Relaxed surfaces of Ca3Ru4Si4 (I4/mmm)

Miller indices refer to the conventional cell with roughly a = 4.2 Å, c = 23.5 Å. A slab's termination, or an adsorbate's site, needn't be the most stable one. Unless it was free, the lattice is the bulk crystal's, which may come from another functional.

A (001) slab (3 Ca, 4 Ru and 4 Si atoms), relaxed in r2SCAN:
11
Lattice="4.2347 0 0 0 4.2347 0 0 0 24.0106" pbc="T T F"
Ca 0 0 7.509
Si 2.117 2.117 8.564
Ru 2.117 0 9.627
Ru 0 2.117 9.627
Si 0 0 10.722
Ca 2.117 2.117 12.005
Si 0 0 13.288
Ru 2.117 0 14.383
Ru 0 2.117 14.383
Si 2.117 2.117 15.446
Ca 0 0 16.501

A (114) slab (12 Ca, 16 Ru and 16 Si atoms), relaxed in r2SCAN with the first 15 atoms held:
44
Lattice="5.9887 0 0 2.9944 12.8461 0 0 0 25.3968" pbc="T T F"
Ca 5.989 6.077 10.712
Si 2.994 12.582 10.756
Si 2.994 6.999 11.198
Si 2.994 1.659 11.769
Si 5.989 8.922 12.211
Ca 5.989 2.581 12.255
Ru 1.497 0.003 12.589
Ru 4.492 0.003 12.589
Ca 2.994 10.054 12.808
Ru 4.492 7.259 13.028
Ru 7.486 7.259 13.028
Ca 2.994 4.681 13.362
Si 5.989 11.187 13.405
Si 5.989 5.603 13.847
Si 5.989 0.263 14.418
Ca 5.989 0.335 7.339
Ca 2.994 8.613 7.569
Si 2.994 0.057 8.212
Ru 4.577 10.938 8.272
Ru 7.4 10.938 8.272
Si 5.989 9.077 8.498
Si 5.989 2.889 9.226
Ca 2.994 3.763 9.523
Ru 1.55 1.211 9.813
Ru 4.439 1.211 9.813
Si 2.994 10.384 9.875
Ru 4.503 8.652 10.341
Ru 7.475 8.652 10.341
Ca 5.989 11.338 10.611
Si 2.994 7.592 14.813
Ca 2.994 1.183 15.029
Ca 5.989 8.782 14.998
Ru 4.51 11.461 15.285
Ru 7.467 11.461 15.285
Si 2.994 9.755 15.682
Ru 1.474 6.11 15.783
Ru 4.515 6.11 15.783
Ca 5.989 3.606 16.176
Si 2.994 4.447 16.395
Si 5.988 10.862 17.12
Si 5.989 7.144 17.35
Ru 4.494 9.083 17.296
Ru 7.483 9.083 17.296
Ca 2.994 11.515 17.987

A (118) slab (15 Ca, 20 Ru and 20 Si atoms), relaxed in r2SCAN:
55
Lattice="5.9887 0 0 2.9944 16.5111 0 0 0 25.664" pbc="T T F"
Ca 5.989 5.001 7.387
Ru 1.424 7.395 8.146
Ru 4.564 7.395 8.146
Si 2.994 9.082 8.086
Si 2.994 5.667 8.235
Ca 5.989 10.044 8.78
Ca 2.994 2.713 9.419
Si 2.994 14.328 9.424
Ca 5.989 15.11 9.631
Ru 4.555 12.628 9.711
Ru 7.422 12.628 9.711
Si 2.994 10.852 9.843
Ru 1.5 5.191 10.021
Ru 4.488 5.191 10.021
Si 5.989 7.063 9.969
Si 5.989 3.386 10.2
Ca 2.994 7.833 10.899
Ca 5.989 0.394 11.319
Si 5.989 12.35 11.552
Ru 4.486 10.51 11.688
Ru 7.491 10.51 11.688
Si 2.994 4.804 11.838
Si 5.989 8.699 11.88
Ru 1.491 2.968 11.974
Ru 4.498 2.968 11.974
Si 2.994 1.128 12.145
Ca 2.994 13.025 12.202
Ca 5.989 5.65 12.832
Si 2.994 10.173 13.519
Ca 5.989 14.787 13.462
Ru 4.498 8.332 13.69
Ru 7.48 8.332 13.69
Si 5.989 2.601 13.785
Si 2.994 6.496 13.826
Ru 1.503 0.79 13.976
Ru 4.486 0.79 13.976
Si 2.994 15.461 14.112
Ca 5.989 10.907 14.345
Ca 2.994 3.467 14.765
Si 5.989 7.915 15.464
Ru 1.5 6.11 15.643
Ru 4.488 6.11 15.643
Si 5.989 4.238 15.695
Si 2.994 0.449 15.821
Ca 2.994 12.702 16.033
Ru 4.428 15.184 15.953
Ru 7.55 15.184 15.953
Ca 2.994 8.587 16.245
Si 5.989 13.483 16.24
Ca 5.989 1.256 16.885
Si 2.994 5.633 17.429
Ru 1.424 3.906 17.518
Ru 4.564 3.906 17.518
Si 2.994 2.218 17.578
Ca 5.989 6.299 18.277

A (219) slab (21 Ca, 28 Ru and 28 Si atoms), relaxed in r2SCAN:
77
Lattice="9.469 0 0 -2.8407 14.205 0 0 0 25.44" pbc="T T F"
Ru 5.913 11.601 7.612
Ca -2.838 14.192 7.597
Si 3.843 12.562 7.716
Ca 7.578 9.041 8.336
Ca 8.563 3.947 8.415
Ru 6.79 6.239 8.383
Si 4.778 7.394 8.428
Si 0.813 10.615 8.402
Ru -0.99 12.011 8.393
Si 1.829 5.208 9.029
Ru 1.905 12.568 8.979
Si 0.006 14.002 9.04
Ca 5.705 1.159 9.063
Ru -0.033 6.565 9.146
Ru 2.86 7.161 9.737
Ca 3.804 10.16 9.74
Si 0.958 8.605 9.816
Si 6.649 11.734 9.812
Ru 4.752 13.178 9.775
Ca 4.792 4.851 9.853
Si 8.536 1.031 10.492
Si 7.568 6.284 10.547
Ru -1.877 13.815 10.468
Ca 1.917 2.447 10.565
Ru 5.664 7.723 10.561
Ru 3.791 0.16 11.173
Si 2.835 12.903 11.154
Ru -0.947 8.338 11.28
Ca -0.013 11.348 11.322
Si 6.61 9.748 11.382
Ru 6.639 0.744 11.907
Ca 0.891 6.075 11.88
Si 3.758 7.474 11.922
Si 4.748 2.177 11.983
Ru 1.875 8.895 12.009
Ca 7.571 3.581 12.1
Si -0.941 14.089 12.622
Ru 0.017 1.331 12.66
Ca 5.681 12.498 12.72
Ru 4.718 9.459 12.78
Si 2.835 10.906 12.818
Ca 6.633 7.209 13.34
Ru 2.859 1.896 13.431
Si 0.977 3.316 13.518
Si -0.014 8.613 13.457
Ru -1.905 10.047 13.533
Ca 3.843 4.715 13.559
Si 7.594 1.042 14.058
Ca 1.907 13.647 14.118
Ru 5.681 2.452 14.16
Ru 0.944 10.63 14.267
Si -0.941 12.093 14.286
Ru 8.54 3.067 14.879
Si 6.636 4.507 14.893
Ca 2.817 8.343 14.875
Si 5.667 9.76 14.948
Ru 3.771 11.18 14.972
Si 3.776 2.185 15.624
Ca -0.058 5.94 15.587
Si 4.714 13.261 15.628
Ca 0.931 0.631 15.7
Ru 1.874 3.629 15.703
Ru 6.611 11.817 15.665
Ru 4.767 4.225 16.294
Si 2.905 5.583 16.411
Ca -0.97 9.632 16.377
Si 1.888 10.994 16.4
Ru -0.011 12.428 16.461
Si 3.921 0.176 17.038
Si -0.044 3.396 17.012
Ca 5.641 6.843 17.025
Ru 2.884 12.985 17.047
Ca 6.626 1.749 17.104
Ru 7.414 4.551 17.057
Si -1.949 12.434 17.724
Ca 4.732 10.804 17.843
Ru 5.45 13.394 17.828

A (217) slab (21 Ca, 28 Ru and 28 Si atoms), relaxed in r2SCAN:
77
Lattice="9.469 0 0 0.9469 13.1564 0 0 0 25.7186" pbc="T T F"
Ca 1.991 7.876 7.638
Ru 7.804 2.616 7.686
Ru 9.691 10.265 7.804
Si 5.728 3.549 7.918
Si 7.674 11.433 7.946
Ca 8.474 5.196 7.98
Ca 0.956 13.133 8.075
Si 4.683 9.197 8.283
Si 2.699 1.566 8.354
Ru 0.9 2.964 8.517
Ru 2.806 10.527 8.558
Ru 3.776 3.444 9.153
Ca 7.647 8.772 9.179
Ru 5.722 11.079 9.188
Si 1.887 4.932 9.352
Si 3.8 12.499 9.443
Ca 5.702 0.908 9.587
Ca 4.782 6.248 9.615
Si 8.545 2.475 9.879
Ru 6.64 3.909 10.035
Si 0.963 10.075 9.973
Ru 8.531 11.54 10.106
Ru 9.488 4.453 10.8
Ru 1.905 12.068 10.88
Si 7.589 5.85 11.016
Si 8.521 0.3 11.167
Ca 3.782 9.741 11.157
Ca 1.883 1.904 11.329
Ca 0.944 7.234 11.319
Si 4.71 3.478 11.351
Si 6.613 11.128 11.403
Ru 2.832 4.926 11.563
Ru 4.73 12.539 11.658
Ru 5.683 5.401 12.378
Ru 7.565 13.003 12.505
Si 4.727 1.274 12.745
Si 3.785 6.796 12.667
Ca 9.453 10.69 12.813
Ca 7.575 2.862 12.859
Ca 6.645 8.191 12.906
Si 0.955 4.451 12.974
Si 2.844 12.085 13.051
Ru 8.532 5.878 13.214
Ru 9.467 0.324 13.341
Ru 1.898 6.342 14.061
Ru 2.85 0.799 14.156
Si 9.484 7.754 14.315
Si 0.971 2.247 14.368
Ca 3.798 3.821 14.389
Ca 5.685 11.647 14.4
Si 6.63 5.424 14.552
Ca 2.846 9.14 14.562
Si 8.508 13.031 14.703
Ru 4.723 6.813 14.839
Ru 5.663 1.271 14.918
Ru 7.566 7.342 15.613
Ru 8.51 1.816 15.684
Si 5.665 8.806 15.746
Si 6.605 3.25 15.839
Ca 9.449 4.816 16.131
Ca 1.847 12.633 16.104
Si 2.828 6.382 16.276
Si 3.794 0.793 16.366
Ru 0.907 7.802 16.531
Ca 8.45 10.109 16.54
Ru 1.905 2.281 16.565
Ru 4.781 2.761 17.202
Ru 3.822 8.354 17.16
Si 2.982 4.158 17.365
Si 1.946 9.684 17.435
Ca 5.672 5.748 17.643
Ca 6.676 0.529 17.739
Si 9.423 2.175 17.8
Si 8.423 7.448 17.772
Ru 6.406 8.616 17.915
Ru 7.346 3.109 18.032
Ca 4.637 11.005 18.081

A (116) slab (15 Ca, 20 Ru and 20 Si atoms), relaxed in r2SCAN:
55
Lattice="5.9887 0 0 0 14.4863 0 0 0 26.0039" pbc="T T F"
Ca 2.994 3.757 7.693
Si 0 7.867 7.776
Ru 1.579 6.216 8.113
Ru 4.409 6.216 8.113
Ca 2.994 8.939 8.317
Si 0 13.322 8.304
Si 0 4.552 8.499
Ca 2.994 14.137 8.576
Ru 1.557 11.652 8.792
Ru 4.431 11.652 8.792
Si 0 9.912 9.196
Ca 0 1.679 9.995
Si 2.994 6.135 9.973
Ru 1.501 4.283 10.299
Ru 4.488 4.283 10.299
Si 2.994 2.473 10.695
Si 2.994 11.669 10.654
Ca 0 7.062 10.756
Ru 1.495 9.839 11.068
Ru 4.494 9.839 11.068
Ca 0 12.431 11.169
Si 2.994 8.072 11.59
Si 0 4.186 12.14
Ca 2.994 14.292 12.444
Ru 1.507 2.402 12.561
Ru 4.482 2.402 12.561
Si 0 9.753 12.908
Ca 2.994 5.202 13.002
Si 0 0.652 13.096
Ru 1.507 8.002 13.442
Ru 4.482 8.002 13.442
Ca 2.994 10.598 13.56
Si 0 6.218 13.864
Si 2.994 2.333 14.414
Ca 0 12.459 14.835
Ru 1.495 0.565 14.936
Ru 4.494 0.565 14.936
Ca 0 3.342 15.248
Si 2.994 7.931 15.309
Si 2.994 13.221 15.35
Ru 1.501 6.121 15.705
Ru 4.488 6.121 15.705
Si 2.994 4.27 16.031
Ca 0 8.725 16.009
Si 0 0.492 16.808
Ru 1.557 13.239 17.211
Ru 4.431 13.239 17.211
Ca 2.994 10.754 17.428
Si 0 5.852 17.505
Ca 2.994 1.466 17.687
Si 0 11.568 17.7
Ru 1.579 4.189 17.891
Ru 4.409 4.189 17.891
Si 0 2.537 18.228
Ca 2.994 6.647 18.311

A (114) slab (12 Ca, 16 Ru and 16 Si atoms), relaxed in r2SCAN:
44
Lattice="5.9887 0 0 2.9944 12.8461 0 0 0 25.0454" pbc="T T F"
Si 5.988 2.903 7.736
Ca 2.994 3.857 7.821
Si 2.994 10.21 8.235
Ru 1.587 1.366 8.488
Ru 4.401 1.366 8.488
Ca 5.989 11.385 8.562
Ru 4.579 8.634 8.824
Ru 7.398 8.633 8.824
Ca 5.989 6.028 8.904
Si 2.994 12.563 9.18
Si 2.994 6.984 9.47
Si 2.994 1.741 10.339
Ca 5.989 2.567 10.714
Si 5.989 8.976 10.657
Ru 4.484 12.841 11.041
Ru 7.493 12.841 11.041
Ru 4.487 7.237 11.336
Ru 7.491 7.237 11.336
Ca 2.994 10.04 11.268
Ca 2.994 4.674 11.661
Si 5.989 11.203 11.879
Si 5.989 5.604 12.169
Si 5.989 0.262 12.876
Si 2.994 7.509 13.166
Ca 2.994 1.192 13.385
Ru 4.496 11.476 13.71
Ru 7.481 11.476 13.71
Ca 5.989 8.673 13.777
Ru 1.49 5.871 14.004
Ru 4.499 5.871 14.004
Ca 5.989 3.299 14.331
Si 2.994 9.737 14.388
Si 2.994 4.125 14.707
Si 5.989 11.728 15.575
Si 5.989 6.15 15.865
Ca 2.994 12.684 16.142
Ru 4.404 10.079 16.221
Ru 7.574 10.079 16.221
Ca 2.994 7.327 16.483
Ru 1.587 4.501 16.557
Ru 4.402 4.501 16.557
Si 5.989 8.503 16.81
Ca 2.995 2.009 17.225
Si 5.989 2.964 17.309
